Relaxed surfaces of Sc2GeSe4 (Fd-3m)

Miller indices refer to the conventional cell with roughly a = 11.4 Å. A slab's termination, or an adsorbate's site, needn't be the most stable one. Unless it was free, the lattice is the bulk crystal's, which may come from another functional.

A (111) slab with H added as an adsorbate (8 Ge, 1 H, 16 Sc and 32 Se atoms), relaxed in HSE06+D4 with the first 29 atoms held:
57
Lattice="7.9566 0 0 0 13.7812 0 0 0 27.893" pbc="T T F"
Ge 1.989 10.227 6.798
Ge 5.967 3.659 6.939
Sc 1.989 1.365 7.057
Se 0.028 9.155 7.781
Se 3.95 9.155 7.781
Se 1.989 12.829 7.916
Se 5.967 12.776 7.905
Se 1.989 5.717 8.039
Se 5.967 5.772 7.994
Se 0.017 2.415 8.179
Se 3.961 2.415 8.179
Sc 5.967 10.374 9.103
Sc 0.066 6.986 9.357
Sc 3.912 6.986 9.357
Sc 4.108 13.698 9.542
Sc 7.827 13.698 9.542
Sc 1.989 3.738 9.752
Se 5.967 8.159 10.636
Se 1.989 1.16 10.935
Se 4.131 11.44 10.876
Se 7.803 11.44 10.876
Se 1.989 8.039 11.049
Se 5.967 0.889 11.128
Se 0.115 4.913 11.185
Se 3.863 4.913 11.185
Ge 5.967 3.506 11.907
Ge 1.989 10.409 12.009
Sc 5.967 12.386 12.589
Sc 1.989 5.989 12.804
Ge 5.967 7.961 13.385
Ge 1.989 1.066 13.461
Se 1.989 3.523 14.232
Se 4.152 13.634 14.177
Se 7.783 13.634 14.177
Se 5.967 10.394 14.315
Se 5.967 3.459 14.437
Se 0.163 6.872 14.487
Se 3.815 6.872 14.487
Se 1.989 10.251 14.69
Sc 5.967 1.01 15.767
Sc 0.078 4.609 15.876
Sc 3.901 4.609 15.876
Sc 4.033 11.447 15.991
Sc 7.902 11.447 15.991
Sc 1.989 7.995 16.221
Se 1.989 12.697 17.207
Se 4.028 2.235 17.272
Se 7.907 2.235 17.271
Se 5.967 12.681 17.301
Se 5.967 5.55 17.384
Se 1.989 5.585 17.388
Se 3.999 9.245 17.476
Se 7.936 9.245 17.476
Ge 1.989 0.98 18.436
Ge 5.967 8.161 18.491
Sc 5.968 3.305 18.657
H 5.968 3.228 20.457

A (111) slab with O added as an adsorbate (8 Ge, 1 O, 16 Sc and 32 Se atoms), relaxed in r2SCAN+rVV10 with the first 39 atoms held:
57
Lattice="7.9566 0 0 0 13.7812 0 0 0 27.893" pbc="T T F"
Ge 1.989 10.227 6.798
Ge 5.967 3.659 6.939
Sc 1.989 1.365 7.056
Se 0.028 9.155 7.781
Se 3.95 9.155 7.781
Se 1.989 12.829 7.916
Se 5.967 12.776 7.905
Se 1.989 5.717 8.039
Se 5.967 5.772 7.994
Se 0.017 2.415 8.179
Se 3.961 2.415 8.179
Sc 5.967 10.374 9.103
Sc 0.066 6.986 9.357
Sc 3.912 6.986 9.357
Sc 4.108 13.698 9.542
Sc 7.827 13.698 9.542
Sc 1.989 3.738 9.752
Se 5.967 8.159 10.636
Se 1.989 1.16 10.934
Se 4.131 11.44 10.876
Se 7.803 11.44 10.876
Se 1.989 8.038 11.049
Se 5.967 0.889 11.128
Se 0.115 4.913 11.185
Se 3.863 4.913 11.185
Ge 5.967 3.506 11.907
Ge 1.989 10.409 12.009
Sc 5.967 12.386 12.589
Sc 1.989 5.989 12.804
Ge 5.967 7.966 13.384
Ge 1.989 1.088 13.486
Se 4.093 13.462 14.208
Se 7.842 13.462 14.208
Se 1.989 3.704 14.265
Se 5.967 10.336 14.344
Se 5.967 3.434 14.459
Se 0.153 6.935 14.517
Se 3.825 6.935 14.517
Se 1.989 10.216 14.757
Sc 5.953 0.844 15.73
Sc 0.122 4.575 15.759
Sc 3.899 4.593 15.841
Sc 4.005 11.412 16.087
Sc 7.947 11.459 16.066
Sc 2.02 8.129 16.297
Ge 6.08 8.21 16.677
Se 3.965 2.091 17.19
Se 7.821 2.241 17.21
O 4.879 5.064 17.427
Se 1.986 12.641 17.426
Se 5.967 12.629 17.376
Se 4.034 9.237 17.686
Se 0.044 9.357 17.694
Se 1.833 5.712 17.773
Se 7.409 5.85 18.006
Sc 5.803 3.662 18.208
Ge 1.936 1.043 18.415

A (111) slab with O added as an adsorbate (8 Ge, 1 O, 16 Sc and 32 Se atoms), relaxed in r2SCAN+rVV10 with the first 39 atoms held:
57
Lattice="7.9566 0 0 0 13.7812 0 0 0 27.893" pbc="T T F"
Ge 1.989 10.227 6.798
Ge 5.967 3.659 6.939
Sc 1.989 1.365 7.056
Se 0.028 9.155 7.781
Se 3.95 9.155 7.781
Se 1.989 12.829 7.916
Se 5.967 12.776 7.905
Se 1.989 5.717 8.039
Se 5.967 5.772 7.994
Se 0.017 2.415 8.179
Se 3.961 2.415 8.179
Sc 5.967 10.374 9.103
Sc 0.066 6.986 9.357
Sc 3.912 6.986 9.357
Sc 4.108 13.698 9.542
Sc 7.827 13.698 9.542
Sc 1.989 3.738 9.752
Se 5.967 8.159 10.636
Se 1.989 1.16 10.934
Se 4.131 11.44 10.876
Se 7.803 11.44 10.876
Se 1.989 8.038 11.049
Se 5.967 0.889 11.128
Se 0.115 4.913 11.185
Se 3.863 4.913 11.185
Ge 5.967 3.506 11.907
Ge 1.989 10.409 12.009
Sc 5.967 12.386 12.589
Sc 1.989 5.989 12.804
Ge 5.967 7.966 13.384
Ge 1.989 1.088 13.486
Se 4.093 13.462 14.208
Se 7.842 13.462 14.208
Se 1.989 3.704 14.265
Se 5.967 10.336 14.344
Se 5.967 3.434 14.459
Se 0.153 6.935 14.517
Se 3.825 6.935 14.517
Se 1.989 10.216 14.757
Sc 5.967 0.939 15.758
Sc 0.144 4.586 15.891
Sc 3.835 4.586 15.891
Sc 4.005 11.501 16.015
Sc 7.93 11.501 16.015
Sc 1.989 7.905 16.168
Se 4.004 2.226 17.227
Se 7.931 2.226 17.221
Se 1.989 12.574 17.405
Se 5.968 12.637 17.352
Se 1.989 5.613 17.478
Se 5.969 5.676 17.459
Ge 5.967 8.025 17.494
Se 4.001 9.165 17.713
Se 7.934 9.165 17.713
Ge 1.988 1.083 18.442
Sc 5.972 3.151 18.943
O 5.99 2.556 20.508

A (111) slab with O added as an adsorbate (8 Ge, 1 O, 16 Sc and 32 Se atoms, net moment 0.4 μB), relaxed in r2SCAN+rVV10 with the first 39 atoms held:
57
Lattice="7.9566 0 0 0 13.7812 0 0 0 27.893" pbc="T T F"
Ge 1.989 10.227 6.798
Ge 5.967 3.659 6.939
Sc 1.989 1.365 7.056
Se 0.028 9.155 7.781
Se 3.95 9.155 7.781
Se 1.989 12.829 7.916
Se 5.967 12.776 7.905
Se 1.989 5.717 8.039
Se 5.967 5.772 7.994
Se 0.017 2.415 8.179
Se 3.961 2.415 8.179
Sc 5.967 10.374 9.103
Sc 0.066 6.986 9.357
Sc 3.912 6.986 9.357
Sc 4.108 13.698 9.542
Sc 7.827 13.698 9.542
Sc 1.989 3.738 9.752
Se 5.967 8.159 10.636
Se 1.989 1.16 10.934
Se 4.131 11.44 10.876
Se 7.803 11.44 10.876
Se 1.989 8.038 11.049
Se 5.967 0.889 11.128
Se 0.115 4.913 11.185
Se 3.863 4.913 11.185
Ge 5.967 3.506 11.907
Ge 1.989 10.409 12.009
Sc 5.967 12.386 12.589
Sc 1.989 5.989 12.804
Ge 5.967 7.966 13.384
Ge 1.989 1.088 13.486
Se 4.093 13.462 14.208
Se 7.842 13.462 14.208
Se 1.989 3.704 14.265
Se 5.967 10.336 14.344
Se 5.967 3.434 14.459
Se 0.153 6.935 14.517
Se 3.825 6.935 14.517
Se 1.989 10.216 14.757
Sc 5.927 0.991 15.741
Sc 0.061 4.642 15.952
Sc 3.913 4.588 15.963
Sc 0.061 11.433 16.147
Sc 3.915 11.437 16.167
Sc 2.002 7.997 16.33
Se 4.005 2.209 17.173
Se 7.937 2.153 17.161
Se 1.986 12.494 17.433
Se 6.002 12.706 17.416
Se 5.976 5.542 17.524
Se 1.981 5.604 17.467
Se 4.009 9.184 17.607
Se 7.937 9.178 17.599
Sc 5.94 3.065 18.576
Ge 5.979 8.035 18.575
Ge 7.432 0.508 19.22
O 6.287 1.718 19.861

A (111) slab with S added as an adsorbate (8 Ge, 1 S, 16 Sc and 32 Se atoms), relaxed in r2SCAN+rVV10 with the first 39 atoms held:
57
Lattice="7.9566 0 0 0 13.7812 0 0 0 27.893" pbc="T T F"
Ge 1.989 10.227 6.798
Ge 5.967 3.659 6.939
Sc 1.989 1.365 7.056
Se 0.028 9.155 7.781
Se 3.95 9.155 7.781
Se 1.989 12.829 7.916
Se 5.967 12.776 7.905
Se 1.989 5.717 8.039
Se 5.967 5.772 7.994
Se 0.017 2.415 8.179
Se 3.961 2.415 8.179
Sc 5.967 10.374 9.103
Sc 0.066 6.986 9.357
Sc 3.912 6.986 9.357
Sc 4.108 13.698 9.542
Sc 7.827 13.698 9.542
Sc 1.989 3.738 9.752
Se 5.967 8.159 10.636
Se 1.989 1.16 10.934
Se 4.131 11.44 10.876
Se 7.803 11.44 10.876
Se 1.989 8.038 11.049
Se 5.967 0.889 11.128
Se 0.115 4.913 11.185
Se 3.863 4.913 11.185
Ge 5.967 3.506 11.907
Ge 1.989 10.409 12.009
Sc 5.967 12.386 12.589
Sc 1.989 5.989 12.804
Ge 5.967 7.966 13.384
Ge 1.989 1.088 13.486
Se 4.093 13.462 14.208
Se 7.842 13.462 14.208
Se 1.989 3.704 14.265
Se 5.967 10.336 14.344
Se 5.967 3.434 14.459
Se 0.153 6.935 14.517
Se 3.825 6.935 14.517
Se 1.989 10.216 14.757
Sc 6.041 0.838 15.598
Sc 3.836 4.735 15.878
Sc 0.064 4.612 15.952
Sc 4.035 11.41 16.039
Sc 7.894 11.4 16.057
Sc 1.954 7.991 16.295
Se 3.799 2.091 16.547
Se 5.951 12.704 17.367
Se 7.879 2.193 17.487
Se 1.942 5.606 17.5
Se 4.001 9.222 17.602
Se 7.888 9.225 17.611
Se 1.997 12.537 17.638
Se 5.813 5.075 17.704
Ge 2.16 1.081 18.02
Ge 5.925 8.053 18.514
Sc 5.265 2.671 18.553
S 3.27 1.771 19.818

A (111) slab with S added as an adsorbate (8 Ge, 1 S, 16 Sc and 32 Se atoms), relaxed in r2SCAN+rVV10 with the first 39 atoms held:
57
Lattice="7.9566 0 0 0 13.7812 0 0 0 27.893" pbc="T T F"
Ge 1.989 10.227 6.798
Ge 5.967 3.659 6.939
Sc 1.989 1.365 7.056
Se 0.028 9.155 7.781
Se 3.95 9.155 7.781
Se 1.989 12.829 7.916
Se 5.967 12.776 7.905
Se 1.989 5.717 8.039
Se 5.967 5.772 7.994
Se 0.017 2.415 8.179
Se 3.961 2.415 8.179
Sc 5.967 10.374 9.103
Sc 0.066 6.986 9.357
Sc 3.912 6.986 9.357
Sc 4.108 13.698 9.542
Sc 7.827 13.698 9.542
Sc 1.989 3.738 9.752
Se 5.967 8.159 10.636
Se 1.989 1.16 10.934
Se 4.131 11.44 10.876
Se 7.803 11.44 10.876
Se 1.989 8.038 11.049
Se 5.967 0.889 11.128
Se 0.115 4.913 11.185
Se 3.863 4.913 11.185
Ge 5.967 3.506 11.907
Ge 1.989 10.409 12.009
Sc 5.967 12.386 12.589
Sc 1.989 5.989 12.804
Ge 5.967 7.966 13.384
Ge 1.989 1.088 13.486
Se 4.093 13.462 14.208
Se 7.842 13.462 14.208
Se 1.989 3.704 14.265
Se 5.967 10.336 14.344
Se 5.967 3.434 14.459
Se 0.153 6.935 14.517
Se 3.825 6.935 14.517
Se 1.989 10.216 14.757
Sc 5.968 0.853 15.625
Sc 0.176 4.642 15.864
Sc 3.801 4.643 15.863
Sc 4.029 11.419 16.037
Sc 7.905 11.417 16.037
Sc 1.99 8.01 16.292
Se 3.945 2.15 17.135
Se 0.029 2.151 17.139
Se 1.988 12.599 17.4
Se 5.968 12.678 17.358
Se 1.989 5.604 17.497
Se 5.968 5.573 17.484
Se 3.988 9.269 17.615
Se 7.947 9.267 17.614
Ge 1.986 0.968 18.432
Sc 5.964 3.043 18.382
Ge 5.967 8.289 18.615
S 5.962 5.037 19.676

A (111) slab with S added as an adsorbate (8 Ge, 1 S, 16 Sc and 32 Se atoms), relaxed in r2SCAN+rVV10 with the first 39 atoms held:
57
Lattice="7.9566 0 0 0 13.7812 0 0 0 27.893" pbc="T T F"
Ge 1.989 10.227 6.798
Ge 5.967 3.659 6.939
Sc 1.989 1.365 7.056
Se 0.028 9.155 7.781
Se 3.95 9.155 7.781
Se 1.989 12.829 7.916
Se 5.967 12.776 7.905
Se 1.989 5.717 8.039
Se 5.967 5.772 7.994
Se 0.017 2.415 8.179
Se 3.961 2.415 8.179
Sc 5.967 10.374 9.103
Sc 0.066 6.986 9.357
Sc 3.912 6.986 9.357
Sc 4.108 13.698 9.542
Sc 7.827 13.698 9.542
Sc 1.989 3.738 9.752
Se 5.967 8.159 10.636
Se 1.989 1.16 10.934
Se 4.131 11.44 10.876
Se 7.803 11.44 10.876
Se 1.989 8.038 11.049
Se 5.967 0.889 11.128
Se 0.115 4.913 11.185
Se 3.863 4.913 11.185
Ge 5.967 3.506 11.907
Ge 1.989 10.409 12.009
Sc 5.967 12.386 12.589
Sc 1.989 5.989 12.804
Ge 5.967 7.966 13.384
Ge 1.989 1.088 13.486
Se 4.093 13.462 14.208
Se 7.842 13.462 14.208
Se 1.989 3.704 14.265
Se 5.967 10.336 14.344
Se 5.967 3.434 14.459
Se 0.153 6.935 14.517
Se 3.825 6.935 14.517
Se 1.989 10.216 14.757
Sc 5.973 0.843 15.615
Sc 0.119 4.666 15.872
Sc 3.853 4.675 15.863
Sc 4.053 11.399 16.032
Sc 7.883 11.399 16.033
Sc 1.987 7.993 16.293
Se 3.975 2.151 17.099
Se 7.938 2.156 17.159
Se 5.967 12.665 17.352
Se 1.987 5.599 17.482
Se 1.991 12.553 17.525
Se 5.959 5.396 17.57
Se 4.014 9.222 17.599
Se 7.917 9.225 17.599
Ge 2.015 0.979 18.308
Sc 5.939 3.071 18.432
Ge 5.965 8.14 18.583
S 2.078 1.583 20.276

A (111) slab with S added as an adsorbate (8 Ge, 1 S, 16 Sc and 32 Se atoms, net moment 1 μB), relaxed in r2SCAN+rVV10 with the first 39 atoms held:
57
Lattice="7.9566 0 0 0 13.7812 0 0 0 27.893" pbc="T T F"
Ge 1.989 10.227 6.798
Ge 5.967 3.659 6.939
Sc 1.989 1.365 7.056
Se 0.028 9.155 7.781
Se 3.95 9.155 7.781
Se 1.989 12.829 7.916
Se 5.967 12.776 7.905
Se 1.989 5.717 8.039
Se 5.967 5.772 7.994
Se 0.017 2.415 8.179
Se 3.961 2.415 8.179
Sc 5.967 10.374 9.103
Sc 0.066 6.986 9.357
Sc 3.912 6.986 9.357
Sc 4.108 13.698 9.542
Sc 7.827 13.698 9.542
Sc 1.989 3.738 9.752
Se 5.967 8.159 10.636
Se 1.989 1.16 10.934
Se 4.131 11.44 10.876
Se 7.803 11.44 10.876
Se 1.989 8.038 11.049
Se 5.967 0.889 11.128
Se 0.115 4.913 11.185
Se 3.863 4.913 11.185
Ge 5.967 3.506 11.907
Ge 1.989 10.409 12.009
Sc 5.967 12.386 12.589
Sc 1.989 5.989 12.804
Ge 5.967 7.966 13.384
Ge 1.989 1.088 13.486
Se 4.093 13.462 14.208
Se 7.842 13.462 14.208
Se 1.989 3.704 14.265
Se 5.967 10.336 14.344
Se 5.967 3.434 14.459
Se 0.153 6.935 14.517
Se 3.825 6.935 14.517
Se 1.989 10.216 14.757
Sc 5.968 0.901 15.72
Sc 0.097 4.646 15.92
Sc 3.883 4.646 15.919
Sc 4.01 11.403 16.096
Sc 7.924 11.403 16.095
Sc 1.989 8.007 16.322
Se 4.011 2.196 17.208
Se 7.925 2.197 17.209
Se 1.989 12.636 17.375
Se 5.968 12.652 17.357
Se 5.968 5.547 17.472
Se 1.99 5.606 17.478
Se 4.005 9.201 17.598
Se 7.929 9.2 17.597
Ge 1.99 1.041 18.444
Sc 5.967 3.219 18.633
Ge 5.967 8.065 18.579
S 5.962 2.965 20.964

A (111) slab (8 Ge, 16 Sc and 32 Se atoms), relaxed in r2SCAN+rVV10 with the first 39 atoms held:
56
Lattice="7.9566 0 0 0 13.7812 0 0 0 27.893" pbc="T T F"
Ge 1.989 10.227 6.798
Ge 5.967 3.659 6.939
Sc 1.989 1.365 7.056
Se 0.028 9.155 7.781
Se 3.95 9.155 7.781
Se 1.989 12.829 7.916
Se 5.967 12.776 7.905
Se 1.989 5.717 8.039
Se 5.967 5.772 7.994
Se 0.017 2.415 8.179
Se 3.961 2.415 8.179
Sc 5.967 10.374 9.103
Sc 0.066 6.986 9.357
Sc 3.912 6.986 9.357
Sc 4.108 13.698 9.542
Sc 7.827 13.698 9.542
Sc 1.989 3.738 9.752
Se 5.967 8.159 10.636
Se 1.989 1.16 10.934
Se 4.131 11.44 10.876
Se 7.803 11.44 10.876
Se 1.989 8.038 11.049
Se 5.967 0.889 11.128
Se 0.115 4.913 11.185
Se 3.863 4.913 11.185
Ge 5.967 3.506 11.907
Ge 1.989 10.409 12.009
Sc 5.967 12.386 12.589
Sc 1.989 5.989 12.804
Ge 5.967 7.966 13.384
Ge 1.989 1.088 13.486
Se 4.093 13.462 14.208
Se 7.842 13.462 14.208
Se 1.989 3.704 14.265
Se 5.967 10.336 14.344
Se 5.967 3.434 14.459
Se 0.153 6.935 14.517
Se 3.825 6.935 14.517
Se 1.989 10.216 14.757
Sc 5.968 0.855 15.64
Sc 0.129 4.677 15.852
Sc 3.85 4.676 15.852
Sc 4.044 11.39 16.036
Sc 7.89 11.389 16.036
Sc 1.989 8 16.291
Se 3.995 2.178 17.212
Se 7.938 2.178 17.212
Se 1.988 12.605 17.398
Se 5.967 12.658 17.355
Se 5.967 5.544 17.481
Se 1.99 5.598 17.488
Se 4.008 9.219 17.613
Se 7.927 9.219 17.613
Sc 5.966 3.227 18.34
Ge 1.988 0.936 18.453
Ge 5.967 8.149 18.597

A (111) slab with S added as an adsorbate (8 Ge, 1 S, 16 Sc and 32 Se atoms), relaxed in r2SCAN+rVV10 with the first 39 atoms held:
57
Lattice="7.9566 0 0 0 13.7812 0 0 0 27.893" pbc="T T F"
Ge 1.989 10.227 6.798
Ge 5.967 3.659 6.939
Sc 1.989 1.365 7.056
Se 0.028 9.155 7.781
Se 3.95 9.155 7.781
Se 1.989 12.829 7.916
Se 5.967 12.776 7.905
Se 1.989 5.717 8.039
Se 5.967 5.772 7.994
Se 0.017 2.415 8.179
Se 3.961 2.415 8.179
Sc 5.967 10.374 9.103
Sc 0.066 6.986 9.357
Sc 3.912 6.986 9.357
Sc 4.108 13.698 9.542
Sc 7.827 13.698 9.542
Sc 1.989 3.738 9.752
Se 5.967 8.159 10.636
Se 1.989 1.16 10.934
Se 4.131 11.44 10.876
Se 7.803 11.44 10.876
Se 1.989 8.038 11.049
Se 5.967 0.889 11.128
Se 0.115 4.913 11.185
Se 3.863 4.913 11.185
Ge 5.967 3.506 11.907
Ge 1.989 10.409 12.009
Sc 5.967 12.386 12.589
Sc 1.989 5.989 12.804
Ge 5.967 7.966 13.384
Ge 1.989 1.088 13.486
Se 4.093 13.462 14.208
Se 7.842 13.462 14.208
Se 1.989 3.704 14.265
Se 5.967 10.336 14.344
Se 5.967 3.434 14.459
Se 0.153 6.935 14.517
Se 3.825 6.935 14.517
Se 1.989 10.216 14.757
Sc 6.045 0.918 15.763
Sc 3.855 4.667 15.905
Sc 0.069 4.554 15.98
Sc 0.109 11.481 16.212
Sc 3.901 11.473 16.177
Sc 1.974 8.035 16.33
Ge 5.957 8.189 16.59
Se 3.935 2.204 17.076
Se 7.821 2.255 17.347
Se 5.971 12.658 17.349
Se 1.981 5.625 17.467
Se 5.936 5.617 17.456
Se 2.021 12.497 17.549
Se 4.022 9.173 17.667
Se 7.898 9.169 17.676
Sc 5.793 3.224 18.536
Ge 3.141 1.509 19.384
S 4.841 2.297 20.554

A (111) slab with S added as an adsorbate (8 Ge, 1 S, 16 Sc and 32 Se atoms), relaxed in r2SCAN+rVV10 with the first 39 atoms held:
57
Lattice="7.9566 0 0 0 13.7812 0 0 0 27.893" pbc="T T F"
Ge 1.989 10.227 6.798
Ge 5.967 3.659 6.939
Sc 1.989 1.365 7.056
Se 0.028 9.155 7.781
Se 3.95 9.155 7.781
Se 1.989 12.829 7.916
Se 5.967 12.776 7.905
Se 1.989 5.717 8.039
Se 5.967 5.772 7.994
Se 0.017 2.415 8.179
Se 3.961 2.415 8.179
Sc 5.967 10.374 9.103
Sc 0.066 6.986 9.357
Sc 3.912 6.986 9.357
Sc 4.108 13.698 9.542
Sc 7.827 13.698 9.542
Sc 1.989 3.738 9.752
Se 5.967 8.159 10.636
Se 1.989 1.16 10.934
Se 4.131 11.44 10.876
Se 7.803 11.44 10.876
Se 1.989 8.038 11.049
Se 5.967 0.889 11.128
Se 0.115 4.913 11.185
Se 3.863 4.913 11.185
Ge 5.967 3.506 11.907
Ge 1.989 10.409 12.009
Sc 5.967 12.386 12.589
Sc 1.989 5.989 12.804
Ge 5.967 7.966 13.384
Ge 1.989 1.088 13.486
Se 4.093 13.462 14.208
Se 7.842 13.462 14.208
Se 1.989 3.704 14.265
Se 5.967 10.336 14.344
Se 5.967 3.434 14.459
Se 0.153 6.935 14.517
Se 3.825 6.935 14.517
Se 1.989 10.216 14.757
Sc 5.967 0.862 15.645
Sc 0.182 4.638 15.866
Sc 3.793 4.639 15.869
Sc 0.002 11.44 16.087
Sc 3.976 11.441 16.087
Sc 1.99 8.054 16.309
Ge 5.966 8.424 16.492
Se 0.005 2.174 17.183
Se 3.97 2.174 17.184
Se 5.969 5.588 17.413
Se 5.967 12.673 17.35
Se 1.987 5.617 17.492
Se 1.988 12.629 17.461
Se 3.998 9.284 17.682
Se 7.937 9.282 17.682
Sc 5.966 3.15 18.439
Ge 1.987 1.029 18.464
S 5.973 5.231 19.619

A (111) slab with S added as an adsorbate (8 Ge, 1 S, 16 Sc and 32 Se atoms), relaxed in r2SCAN+rVV10 with the first 39 atoms held:
57
Lattice="7.9566 0 0 0 13.7812 0 0 0 27.893" pbc="T T F"
Ge 1.989 10.227 6.798
Ge 5.967 3.659 6.939
Sc 1.989 1.365 7.056
Se 0.028 9.155 7.781
Se 3.95 9.155 7.781
Se 1.989 12.829 7.916
Se 5.967 12.776 7.905
Se 1.989 5.717 8.039
Se 5.967 5.772 7.994
Se 0.017 2.415 8.179
Se 3.961 2.415 8.179
Sc 5.967 10.374 9.103
Sc 0.066 6.986 9.357
Sc 3.912 6.986 9.357
Sc 4.108 13.698 9.542
Sc 7.827 13.698 9.542
Sc 1.989 3.738 9.752
Se 5.967 8.159 10.636
Se 1.989 1.16 10.934
Se 4.131 11.44 10.876
Se 7.803 11.44 10.876
Se 1.989 8.038 11.049
Se 5.967 0.889 11.128
Se 0.115 4.913 11.185
Se 3.863 4.913 11.185
Ge 5.967 3.506 11.907
Ge 1.989 10.409 12.009
Sc 5.967 12.386 12.589
Sc 1.989 5.989 12.804
Ge 5.967 7.966 13.384
Ge 1.989 1.088 13.486
Se 4.093 13.462 14.208
Se 7.842 13.462 14.208
Se 1.989 3.704 14.265
Se 5.967 10.336 14.344
Se 5.967 3.434 14.459
Se 0.153 6.935 14.517
Se 3.825 6.935 14.517
Se 1.989 10.216 14.757
Sc 5.967 0.837 15.682
Sc 3.847 4.601 15.796
Sc 0.176 4.641 15.87
Sc 3.984 11.442 16.077
Sc 7.941 11.424 16.083
Sc 1.98 8.08 16.295
Ge 5.921 8.317 16.604
Se 7.952 2.133 17.138
Se 4.019 2.156 17.178
Se 1.987 12.626 17.445
Se 5.967 12.642 17.364
Se 2.066 5.62 17.478
Se 3.96 9.319 17.695
Se 7.929 9.276 17.683
S 7.182 5.49 18.148
Se 4.871 5.686 18.081
Sc 6.013 3.365 18.291
Ge 1.999 1.029 18.425

A (111) slab with S added as an adsorbate (8 Ge, 1 S, 16 Sc and 32 Se atoms), relaxed in r2SCAN+rVV10 with the first 39 atoms held:
57
Lattice="7.9566 0 0 0 13.7812 0 0 0 27.893" pbc="T T F"
Ge 1.989 10.227 6.798
Ge 5.967 3.659 6.939
Sc 1.989 1.365 7.056
Se 0.028 9.155 7.781
Se 3.95 9.155 7.781
Se 1.989 12.829 7.916
Se 5.967 12.776 7.905
Se 1.989 5.717 8.039
Se 5.967 5.772 7.994
Se 0.017 2.415 8.179
Se 3.961 2.415 8.179
Sc 5.967 10.374 9.103
Sc 0.066 6.986 9.357
Sc 3.912 6.986 9.357
Sc 4.108 13.698 9.542
Sc 7.827 13.698 9.542
Sc 1.989 3.738 9.752
Se 5.967 8.159 10.636
Se 1.989 1.16 10.934
Se 4.131 11.44 10.876
Se 7.803 11.44 10.876
Se 1.989 8.038 11.049
Se 5.967 0.889 11.128
Se 0.115 4.913 11.185
Se 3.863 4.913 11.185
Ge 5.967 3.506 11.907
Ge 1.989 10.409 12.009
Sc 5.967 12.386 12.589
Sc 1.989 5.989 12.804
Ge 5.967 7.966 13.384
Ge 1.989 1.088 13.486
Se 4.093 13.462 14.208
Se 7.842 13.462 14.208
Se 1.989 3.704 14.265
Se 5.967 10.336 14.344
Se 5.967 3.434 14.459
Se 0.153 6.935 14.517
Se 3.825 6.935 14.517
Se 1.989 10.216 14.757
Sc 6.038 0.845 15.59
Sc 3.831 4.727 15.895
Sc 0.057 4.605 15.972
Sc 3.992 11.439 16.079
Sc 7.935 11.434 16.091
Sc 1.962 8.044 16.311
Se 3.798 2.085 16.552
Ge 5.946 8.305 16.642
Se 5.952 12.721 17.362
Se 7.889 2.204 17.506
Se 1.936 5.632 17.489
Se 5.8 5.046 17.715
Se 3.969 9.306 17.695
Se 7.934 9.315 17.701
Se 1.994 12.56 17.681
Ge 2.151 1.112 18.04
Sc 5.256 2.671 18.569
S 3.236 1.815 19.837

A (111) slab with S added as an adsorbate (8 Ge, 1 S, 16 Sc and 32 Se atoms, net moment 0.5 μB), relaxed in r2SCAN+rVV10 with the first 39 atoms held:
57
Lattice="7.9566 0 0 0 13.7812 0 0 0 27.893" pbc="T T F"
Ge 1.989 10.227 6.798
Ge 5.967 3.659 6.939
Sc 1.989 1.365 7.056
Se 0.028 9.155 7.781
Se 3.95 9.155 7.781
Se 1.989 12.829 7.916
Se 5.967 12.776 7.905
Se 1.989 5.717 8.039
Se 5.967 5.772 7.994
Se 0.017 2.415 8.179
Se 3.961 2.415 8.179
Sc 5.967 10.374 9.103
Sc 0.066 6.986 9.357
Sc 3.912 6.986 9.357
Sc 4.108 13.698 9.542
Sc 7.827 13.698 9.542
Sc 1.989 3.738 9.752
Se 5.967 8.159 10.636
Se 1.989 1.16 10.934
Se 4.131 11.44 10.876
Se 7.803 11.44 10.876
Se 1.989 8.038 11.049
Se 5.967 0.889 11.128
Se 0.115 4.913 11.185
Se 3.863 4.913 11.185
Ge 5.967 3.506 11.907
Ge 1.989 10.409 12.009
Sc 5.967 12.386 12.589
Sc 1.989 5.989 12.804
Ge 5.967 7.966 13.384
Ge 1.989 1.088 13.486
Se 4.093 13.462 14.208
Se 7.842 13.462 14.208
Se 1.989 3.704 14.265
Se 5.967 10.336 14.344
Se 5.967 3.434 14.459
Se 0.153 6.935 14.517
Se 3.825 6.935 14.517
Se 1.989 10.216 14.757
Sc 5.967 0.912 15.729
Sc 0.105 4.614 15.934
Sc 3.873 4.615 15.933
Sc 0.007 11.441 16.112
Sc 3.971 11.442 16.112
Sc 1.989 8.029 16.33
Ge 5.966 8.142 16.613
Se 4.021 2.212 17.231
Se 7.914 2.212 17.232
Se 5.967 12.647 17.345
Se 5.967 5.609 17.438
Se 1.988 12.64 17.432
Se 1.989 5.62 17.47
Se 4.02 9.196 17.656
Se 7.913 9.196 17.656
Ge 1.987 1.095 18.481
Sc 5.965 3.256 18.714
S 5.947 2.6 20.887

A (111) slab (8 Ge, 16 Sc and 32 Se atoms), relaxed in r2SCAN+rVV10 with the first 39 atoms held:
56
Lattice="7.9566 0 0 0 13.7812 0 0 0 27.893" pbc="T T F"
Ge 1.989 10.227 6.798
Ge 5.967 3.659 6.939
Sc 1.989 1.365 7.056
Se 0.028 9.155 7.781
Se 3.95 9.155 7.781
Se 1.989 12.829 7.916
Se 5.967 12.776 7.905
Se 1.989 5.717 8.039
Se 5.967 5.772 7.994
Se 0.017 2.415 8.179
Se 3.961 2.415 8.179
Sc 5.967 10.374 9.103
Sc 0.066 6.986 9.357
Sc 3.912 6.986 9.357
Sc 4.108 13.698 9.542
Sc 7.827 13.698 9.542
Sc 1.989 3.738 9.752
Se 5.967 8.159 10.636
Se 1.989 1.16 10.934
Se 4.131 11.44 10.876
Se 7.803 11.44 10.876
Se 1.989 8.038 11.049
Se 5.967 0.889 11.128
Se 0.115 4.913 11.185
Se 3.863 4.913 11.185
Ge 5.967 3.506 11.907
Ge 1.989 10.409 12.009
Sc 5.967 12.386 12.589
Sc 1.989 5.989 12.804
Ge 5.967 7.966 13.384
Ge 1.989 1.088 13.486
Se 4.093 13.462 14.208
Se 7.842 13.462 14.208
Se 1.989 3.704 14.265
Se 5.967 10.336 14.344
Se 5.967 3.434 14.459
Se 0.153 6.935 14.517
Se 3.825 6.935 14.517
Se 1.989 10.216 14.757
Sc 5.967 0.859 15.633
Sc 0.127 4.672 15.867
Sc 3.852 4.671 15.868
Sc 4 11.417 16.072
Sc 7.935 11.417 16.073
Sc 1.989 8.05 16.314
Ge 5.966 8.324 16.534
Se 3.993 2.175 17.211
Se 7.941 2.175 17.21
Se 5.967 12.667 17.347
Se 5.966 5.516 17.514
Se 1.989 5.614 17.48
Se 1.99 12.619 17.453
Se 3.998 9.27 17.684
Se 7.935 9.269 17.683
Sc 5.967 3.212 18.359
Ge 1.988 0.982 18.469
